Relaxed surfaces of AuAsBi2Th4 (P4/mmm)

Miller indices refer to the conventional cell with roughly a = 5.5 Å, c = 7.3 Å. A slab's termination, or an adsorbate's site, needn't be the most stable one. Unless it was free, the lattice is the bulk crystal's, which may come from another functional.

A (100) slab (4 As, 4 Au, 8 Bi and 16 Th atoms), relaxed in r2SCAN+rVV10 with the first 16 atoms held:
32
Lattice="5.4235 0 0 0 14.9734 0 0 0 23.7552" pbc="T T F"
As 2.712 0 10.522
Th 0 1.768 10.522
Bi 2.712 3.743 10.522
Th 0 5.719 10.522
As 2.712 7.487 10.522
Th 0 9.255 10.522
Bi 2.712 11.23 10.522
Th 0 13.205 10.522
Au 0 0 13.233
Th 2.712 1.768 13.233
Bi 0 3.743 13.233
Th 2.712 5.719 13.233
Au 0 7.487 13.233
Th 2.712 9.255 13.233
Bi 0 11.23 13.233
Th 2.712 13.205 13.233
Bi 0 3.743 7.469
Bi 0 11.23 7.469
Au 0 0 7.892
Au 0 7.487 7.892
Th 2.712 1.772 8.041
Th 2.712 5.714 8.041
Th 2.712 9.259 8.041
Th 2.712 13.201 8.041
As 2.712 0 15.772
Th 0 1.772 15.802
Th 0 5.714 15.802
As 2.712 7.487 15.772
Th 0 9.259 15.802
Th 0 13.201 15.802
Bi 2.712 3.743 16.225
Bi 2.712 11.23 16.225

A (111) slab (8 As, 8 Au, 16 Bi and 32 Th atoms), relaxed in r2SCAN+rVV10 with the first 28 atoms held:
64
Lattice="7.6699 0 0 0 16.8235 0 0 0 29.2729" pbc="T T F"
Th 1.917 0.719 12.124
Th 5.752 0.719 12.124
Th 1.917 9.13 12.124
Th 5.752 9.13 12.124
Bi 0 6.498 12.93
Bi 3.835 6.498 12.93
Bi 0 14.91 12.93
Bi 3.835 14.91 12.93
Th 1.917 3.866 13.736
Th 5.752 3.866 13.736
Th 1.917 12.278 13.736
Th 5.752 12.278 13.736
As 0 1.418 14.636
Au 3.835 1.418 14.636
Au 0 9.83 14.636
As 3.835 9.83 14.636
Th 1.917 7.382 15.537
Th 5.752 7.382 15.537
Th 1.917 15.794 15.537
Th 5.752 15.794 15.537
Bi 0 4.75 16.343
Bi 3.835 4.75 16.343
Bi 0 13.162 16.343
Bi 3.835 13.162 16.343
Th 1.917 2.118 17.149
Th 5.752 2.118 17.149
Th 1.917 10.529 17.149
Th 5.752 10.529 17.149
Au 3.835 4.781 8.128
As 0 4.548 8.6
Bi 3.835 16.679 9.134
Bi 0 0.042 9.232
Th 2.017 2.546 9.165
Th 5.653 2.546 9.165
Bi 3.835 8.482 9.171
Bi 0 8.412 9.313
Th 1.808 11.051 9.313
Th 5.862 11.051 9.313
Th 1.939 6.051 10.271
Th 5.731 6.051 10.271
Th 1.86 14.437 10.319
Th 5.809 14.437 10.319
Au 3.835 12.124 11.173
Au 0 3.473 11.327
As 3.835 3.175 11.418
As 0 11.739 11.454
As 3.835 16.334 17.818
Au 3.835 7.778 17.945
As 0 8.072 17.856
Au 0 15.947 18.1
Th 1.896 5.199 19.001
Th 5.774 5.199 19.001
Th 1.975 13.634 18.953
Th 5.695 13.634 18.953
Th 2.027 0.198 19.959
Th 5.643 0.198 19.959
Bi 3.835 2.837 19.959
Bi 3.835 11.207 20.042
Bi 0 2.767 20.102
Th 1.818 8.703 20.108
Th 5.852 8.703 20.108
Bi 0 11.393 20.139
As 3.835 6.7 20.672
Au 0 6.468 21.146

A (112) slab (8 As, 8 Au, 16 Bi and 32 Th atoms), relaxed in r2SCAN+rVV10 with the first 32 atoms held:
64
Lattice="7.6699 0 0 0 21.4363 0 0 0 23.8045" pbc="T T F"
Th 1.917 2.607 10.489
Th 5.752 2.607 10.489
Th 1.917 13.325 10.489
Th 5.752 13.325 10.489
Au 0 0 10.563
As 3.835 0 10.563
Bi 0 5.359 10.563
Bi 3.835 5.359 10.563
Th 1.917 8.111 10.637
Th 5.752 8.111 10.637
Au 0 10.718 10.563
As 3.835 10.718 10.563
Bi 0 16.077 10.563
Bi 3.835 16.077 10.563
Th 1.917 18.829 10.637
Th 5.752 18.829 10.637
Bi 0 2.615 13.242
Bi 3.835 2.615 13.242
As 0 7.974 13.242
Au 3.835 7.974 13.242
Th 1.917 10.581 13.168
Th 5.752 10.581 13.168
Bi 0 13.333 13.242
Bi 3.835 13.333 13.242
As 0 18.692 13.242
Au 3.835 18.692 13.242
Th 1.917 21.299 13.168
Th 5.752 21.299 13.168
Th 1.917 5.367 13.316
Th 5.752 5.367 13.316
Th 1.917 16.085 13.316
Th 5.752 16.085 13.316
Bi 3.835 8.029 7.635
Bi 3.835 18.747 7.635
Bi 0 8.115 7.7
Bi 0 18.833 7.7
As 0 2.633 7.852
Au 3.835 2.738 7.872
Th 1.868 5.193 7.94
Th 5.802 5.193 7.94
As 0 13.351 7.852
Au 3.835 13.456 7.872
Th 1.868 15.911 7.94
Th 5.802 15.911 7.94
Th 1.978 0.144 8.117
Th 5.692 0.144 8.117
Th 1.978 10.862 8.117
Th 5.692 10.862 8.117
Th 1.857 7.83 15.687
Th 5.813 7.83 15.687
Th 1.857 18.548 15.687
Th 5.813 18.548 15.687
Th 1.967 2.781 15.864
Th 5.703 2.781 15.864
Au 0 5.236 15.933
Th 1.967 13.499 15.864
Th 5.703 13.499 15.864
Au 0 15.954 15.933
As 3.835 5.341 15.953
As 3.835 16.059 15.953
Bi 3.835 10.577 16.105
Bi 3.835 21.295 16.105
Bi 0 10.663 16.169
Bi 0 21.381 16.169

A (101) slab (6 As, 6 Au, 12 Bi and 24 Th atoms), relaxed in r2SCAN+rVV10 with the first 20 atoms held:
48
Lattice="5.4235 0 0 0 18.4894 0 0 0 28.6748" pbc="T T F"
Th 0 5.904 12.081
Th 0 15.149 12.081
Th 2.712 1.449 12.202
Th 2.712 10.694 12.202
Au 0 2.881 13.239
Bi 2.712 7.504 13.239
Au 0 12.126 13.239
Bi 2.712 16.748 13.239
Th 2.712 4.313 14.277
Th 2.712 13.558 14.277
Th 0 9.103 14.398
Th 0 18.348 14.398
As 2.712 1.29 15.435
Bi 0 5.913 15.435
As 2.712 10.535 15.435
Bi 0 15.157 15.435
Th 0 2.722 16.473
Th 0 11.967 16.473
Th 2.712 7.512 16.594
Th 2.712 16.757 16.594
Bi 2.712 1.631 8.487
Bi 2.712 10.876 8.487
Th 2.712 4.818 8.559
Th 2.712 14.063 8.559
Au 0 6.112 9.062
Au 0 15.357 9.062
Th 2.712 7.989 9.835
Th 2.712 17.233 9.835
Th 0 2.95 10.073
Th 0 12.195 10.073
Bi 0 9.102 11.031
Bi 0 18.347 11.031
As 2.712 4.437 11.31
As 2.712 13.682 11.31
Au 0 8.661 17.429
Au 0 17.906 17.429
Bi 2.712 4.324 17.661
Bi 2.712 13.569 17.661
Th 2.712 1.197 18.426
Th 2.712 10.441 18.426
Th 0 5.463 18.798
Th 0 14.707 18.798
As 2.712 7.53 19.861
As 2.712 16.775 19.861
Bi 0 2.431 20.056
Bi 0 11.676 20.056
Th 0 8.538 20.293
Th 0 17.783 20.293

A (001) slab (2 As, 2 Au, 4 Bi and 8 Th atoms), relaxed in r2SCAN+rVV10 with the first 6 atoms held:
16
Lattice="5.4235 0 0 0 5.4235 0 0 0 30.5934" pbc="T T F"
Th 2.712 0 13.321
Th 0 2.712 13.321
Bi 0 0 15.297
Bi 2.712 2.712 15.297
Th 2.712 0 17.272
Th 0 2.712 17.272
Bi 0 0 8.063
Th 2.712 0 9.881
Th 0 2.712 9.881
As 2.712 2.712 11.269
Au 0 0 11.625
As 2.712 2.712 18.935
Au 0 0 19.304
Th 2.712 0 20.816
Th 0 2.712 20.816
Bi 2.712 2.712 22.748

A (201) slab (12 As, 12 Au, 24 Bi and 48 Th atoms, net moment 0.6 μB), relaxed in r2SCAN+rVV10 with the first 44 atoms held:
96
Lattice="10.8469 0 0 0 15.9253 0 0 0 30.9178" pbc="T T F"
Th 0 2.606 12.307
Th 5.423 2.606 12.307
Th 2.712 10.569 12.307
Th 8.135 10.569 12.307
As 2.712 4.269 12.909
As 8.135 4.269 12.909
Au 0 12.231 12.909
Au 5.423 12.231 12.909
Th 0 5.931 13.511
Th 5.423 5.931 13.511
Th 2.712 13.894 13.511
Th 8.135 13.894 13.511
Bi 2.712 7.788 14.184
Bi 8.135 7.788 14.184
Bi 0 15.751 14.184
Bi 5.423 15.751 14.184
Th 2.712 1.683 14.857
Th 8.135 1.683 14.857
Th 0 9.645 14.857
Th 5.423 9.645 14.857
Au 0 3.345 15.459
Au 5.423 3.345 15.459
As 2.712 11.308 15.459
As 8.135 11.308 15.459
Th 2.712 5.008 16.061
Th 8.135 5.008 16.061
Th 0 12.97 16.061
Th 5.423 12.97 16.061
Bi 0 6.865 16.734
Bi 5.423 6.865 16.734
Bi 2.712 14.827 16.734
Bi 8.135 14.827 16.734
Th 0 0.759 17.406
Th 5.423 0.759 17.406
Th 2.712 8.722 17.406
Th 8.135 8.722 17.406
As 2.712 2.422 18.009
As 8.135 2.422 18.009
Au 0 10.384 18.009
Au 5.423 10.384 18.009
Th 0 4.084 18.611
Th 5.423 4.084 18.611
Th 2.712 12.047 18.611
Th 8.135 12.047 18.611
Au 0.025 14.056 7.998
As 2.169 5.789 8.234
Bi 5.474 1.29 8.638
Th 4.688 7.327 8.644
Th 0.094 7.796 8.594
Bi 8.025 9.395 8.701
Bi 0.05 1.849 8.826
Bi 2.638 9.775 8.773
Th 2.564 15.542 8.802
Th 8.381 15.595 8.763
Th 10.69 11.571 9.707
Th 2.995 3.513 9.847
Th 5.49 11.335 9.817
Th 8.056 3.519 9.949
Au 10.704 5.037 10.026
As 8.004 13.107 10.32
Au 5.609 5.179 10.354
As 2.842 13.097 10.389
Th 8.21 6.915 11.039
Th 0.022 14.806 11.1
Th 5.444 14.828 11.055
Th 2.526 6.775 11.159
Bi 5.358 8.643 11.57
Bi 10.845 8.836 11.611
Bi 2.709 0.771 11.687
Bi 8.15 0.756 11.686
Bi 2.726 5.934 19.232
Bi 8.132 5.919 19.231
Bi 5.422 13.78 19.307
Bi 10.782 13.973 19.348
Th 5.445 7.81 19.818
Th 7.949 15.841 19.759
Th 0.021 7.788 19.863
Th 2.787 15.701 19.879
As 8.266 9.519 20.529
Au 0.185 1.511 20.564
As 2.58 9.509 20.598
Au 5.28 1.654 20.891
Th 2.633 3.172 20.968
Th 8.418 3.177 21.071
Th 0.067 11.281 21.101
Th 5.267 11.045 21.21
Bi 5.473 4.842 22.092
Th 7.988 7.074 22.116
Bi 8.061 12.84 22.145
Th 2.958 7.021 22.155
Bi 2.602 13.22 22.216
Bi 0.051 5.401 22.28
Th 5.518 14.819 22.324
Th 10.112 15.288 22.274
As 7.592 0.901 22.684
Au 5.449 8.56 22.92

A (211) slab (10 As, 10 Au, 20 Bi and 40 Th atoms), relaxed in r2SCAN+rVV10 with the first 28 atoms held:
80
Lattice="12.1272 0 0 2.4254 15.7396 0 0 0 27.0931" pbc="T T F"
Au 9.702 2.243 11.816
Bi 1.213 6.177 11.816
Au 4.851 10.112 11.816
Bi 8.489 14.047 11.816
Th 3.638 0.56 12.361
Th 7.276 4.298 12.425
Th 10.915 8.43 12.361
Th 2.425 12.168 12.425
As 1.213 2.616 12.97
Bi 4.851 6.551 12.97
As 8.489 10.486 12.97
Bi 12.127 14.421 12.97
Th 7.276 0.934 13.515
Th 2.425 8.804 13.515
Th 10.915 4.672 13.578
Th 6.064 12.542 13.578
Au 4.851 2.99 14.123
Bi 8.489 6.925 14.123
Au 12.127 10.86 14.123
Bi 3.638 14.795 14.123
Th 10.915 1.308 14.668
Th 2.425 5.046 14.732
Th 6.064 9.178 14.668
Th 9.702 12.916 14.732
As 8.489 3.364 15.277
Bi 12.127 7.299 15.277
As 3.638 11.234 15.277
Bi 7.276 15.168 15.277
Bi 1.966 5.184 7.882
Bi 9.243 13.053 7.882
Th 4.29 3.033 8.184
Th 11.566 10.903 8.184
Th 12.125 7.421 9.068
Th 7.274 15.291 9.068
Th 8.055 2.991 9.176
Th 3.204 10.861 9.176
As 10.518 1.453 9.273
Bi 6.049 5.44 9.251
As 5.667 9.322 9.273
Bi 13.326 13.31 9.251
Au 2.347 1.294 9.67
Au 9.623 9.164 9.67
Th 3.558 7.324 9.949
Th 10.834 15.193 9.949
Th 12.43 3.473 10.215
Th 7.579 11.343 10.215
Bi 9.795 5.513 10.438
Bi 4.944 13.383 10.438
As 5.919 1.812 10.686
As 13.195 9.681 10.686
Th 7.336 7.742 11.133
Th 2.485 15.612 11.133
Th 3.732 3.972 11.37
Th 11.008 11.842 11.37
Th 2.351 1.684 15.69
Th 9.627 9.554 15.69
Th 5.988 5.619 15.971
Th 13.264 13.489 15.971
Bi 3.617 7.788 16.496
Bi 10.893 15.658 16.496
Au 12.186 3.792 16.698
Au 7.335 11.662 16.698
Th 5.962 2.111 16.903
Th 13.239 9.98 16.903
Th 9.708 6.187 17.062
Th 4.857 14.057 17.062
As 3.804 4.092 17.423
As 11.08 11.962 17.423
Th 9.762 2.614 17.735
Th 4.911 10.484 17.735
Bi 12.058 0.215 17.919
Bi 7.207 8.085 17.919
Th 1.527 5.985 18.016
Th 8.803 13.855 18.016
Au 7.484 4.438 18.445
Au 2.633 12.308 18.445
Th 1.961 2.481 18.931
Th 9.237 10.351 18.931
Bi 4.191 0.285 19.088
Bi 11.467 8.154 19.088

A (102) slab (8 As, 8 Au, 16 Bi and 32 Th atoms), relaxed in r2SCAN+rVV10 with the first 32 atoms held:
64
Lattice="5.4235 0 0 0 26.3595 0 0 0 26.5731" pbc="T T F"
Th 0 3.236 10.891
Th 0 16.416 10.891
Au 0 0 10.976
Bi 0 6.59 10.976
Au 0 13.18 10.976
Bi 0 19.77 10.976
Th 0 9.944 11.061
Th 0 23.123 11.061
Th 2.712 1.004 12.431
Th 2.712 14.184 12.431
Bi 2.712 4.358 12.516
As 2.712 10.948 12.516
Bi 2.712 17.538 12.516
As 2.712 24.128 12.516
Th 2.712 7.712 12.602
Th 2.712 20.892 12.602
Th 0 11.952 13.972
Th 0 25.132 13.972
Bi 0 2.126 14.057
Th 0 5.48 14.142
Au 0 8.716 14.057
Bi 0 15.306 14.057
Th 0 18.66 14.142
Au 0 21.896 14.057
Th 2.712 9.721 15.512
Th 2.712 22.9 15.512
As 2.712 6.485 15.597
Bi 2.712 13.074 15.597
As 2.712 19.664 15.597
Bi 2.712 26.254 15.597
Th 2.712 3.248 15.682
Th 2.712 16.428 15.682
Bi 0 11.608 7.876
Bi 0 24.787 7.876
Th 0 1.713 8.056
Au 0 4.934 8.084
Th 0 8.078 8.091
Th 0 14.893 8.056
Au 0 18.114 8.084
Th 0 21.258 8.091
As 2.712 2.093 9.211
As 2.712 15.273 9.211
Th 2.712 5.191 9.327
Bi 2.712 8.835 9.347
Th 2.712 18.371 9.327
Bi 2.712 22.014 9.347
Th 2.712 12.171 9.653
Th 2.712 25.351 9.653
Th 0 7.89 17.131
Th 0 21.069 17.131
Au 0 4.743 17.21
Au 0 17.923 17.21
Th 0 1.526 17.348
Bi 0 11.21 17.314
Th 0 14.706 17.348
Bi 0 24.39 17.314
Th 2.712 5.27 18.328
Th 2.712 18.45 18.328
Th 2.712 12.095 18.542
Th 2.712 25.275 18.542
As 2.712 2.097 18.644
As 2.712 15.277 18.644
Bi 2.712 8.63 18.916
Bi 2.712 21.81 18.916

A (113) slab (10 As, 10 Au, 20 Bi and 40 Th atoms, net moment 0.7 μB), relaxed in r2SCAN+rVV10 with the first 28 atoms held:
80
Lattice="7.6699 0 0 0 27.4527 0 0 0 26.0784" pbc="T T F"
Th 1.917 3.441 11.384
Th 5.752 3.441 11.384
Th 1.917 17.167 11.384
Th 5.752 17.167 11.384
Bi 0 6.125 11.993
Bi 3.835 6.125 11.993
Bi 0 19.852 11.993
Bi 3.835 19.852 11.993
Th 1.917 8.81 12.603
Th 5.752 8.81 12.603
Th 1.917 22.536 12.603
Th 5.752 22.536 12.603
As 0 11.381 13.039
Au 3.835 11.381 13.039
Au 0 25.108 13.039
As 3.835 25.108 13.039
Th 1.917 0.226 13.475
Th 5.752 0.226 13.475
Th 1.917 13.953 13.475
Th 5.752 13.953 13.475
Bi 0 2.911 14.085
Bi 3.835 2.911 14.085
Bi 0 16.637 14.085
Bi 3.835 16.637 14.085
Th 1.917 5.595 14.695
Th 5.752 5.595 14.695
Th 1.917 19.322 14.695
Th 5.752 19.322 14.695
Bi 0 26.608 7.599
Bi 0 13.159 8.032
Th 1.955 15.728 8.457
Th 5.714 15.728 8.457
Th 1.77 1.723 8.582
Th 5.9 1.723 8.582
As 0 18.025 8.739
As 3.835 4.145 8.816
Au 0 4.3 8.864
Au 3.835 18.122 8.932
Th 1.963 6.599 9.41
Th 5.707 6.599 9.41
Th 1.875 20.402 9.413
Th 5.795 20.402 9.413
Bi 3.835 23.14 9.617
Bi 0 9.296 9.743
Bi 3.835 9.431 9.709
Bi 0 23.093 9.796
Th 1.849 25.768 10.394
Th 5.821 25.768 10.394
Th 1.842 11.979 10.546
Th 5.828 11.979 10.546
As 3.835 14.376 10.461
Au 3.835 0.711 10.566
Au 0 14.65 10.791
As 0 0.893 10.996
As 0 21.869 15.082
Au 0 8.113 15.288
Th 1.842 10.783 15.532
Th 5.828 10.783 15.532
Au 3.835 22.051 15.512
As 3.835 8.386 15.617
Th 1.849 24.447 15.684
Th 5.821 24.447 15.684
Bi 0 13.466 16.336
Bi 0 27.122 16.282
Bi 3.835 13.332 16.369
Bi 3.835 27.075 16.461
Th 1.875 2.36 16.666
Th 5.795 2.36 16.666
Th 1.963 16.164 16.668
Th 5.707 16.164 16.668
Au 3.835 4.64 17.147
Au 0 18.462 17.214
As 0 4.737 17.339
As 3.835 18.617 17.263
Th 1.77 21.039 17.496
Th 5.9 21.039 17.496
Th 1.955 7.034 17.621
Th 5.714 7.034 17.621
Bi 0 9.603 18.047
Bi 0 23.607 18.479
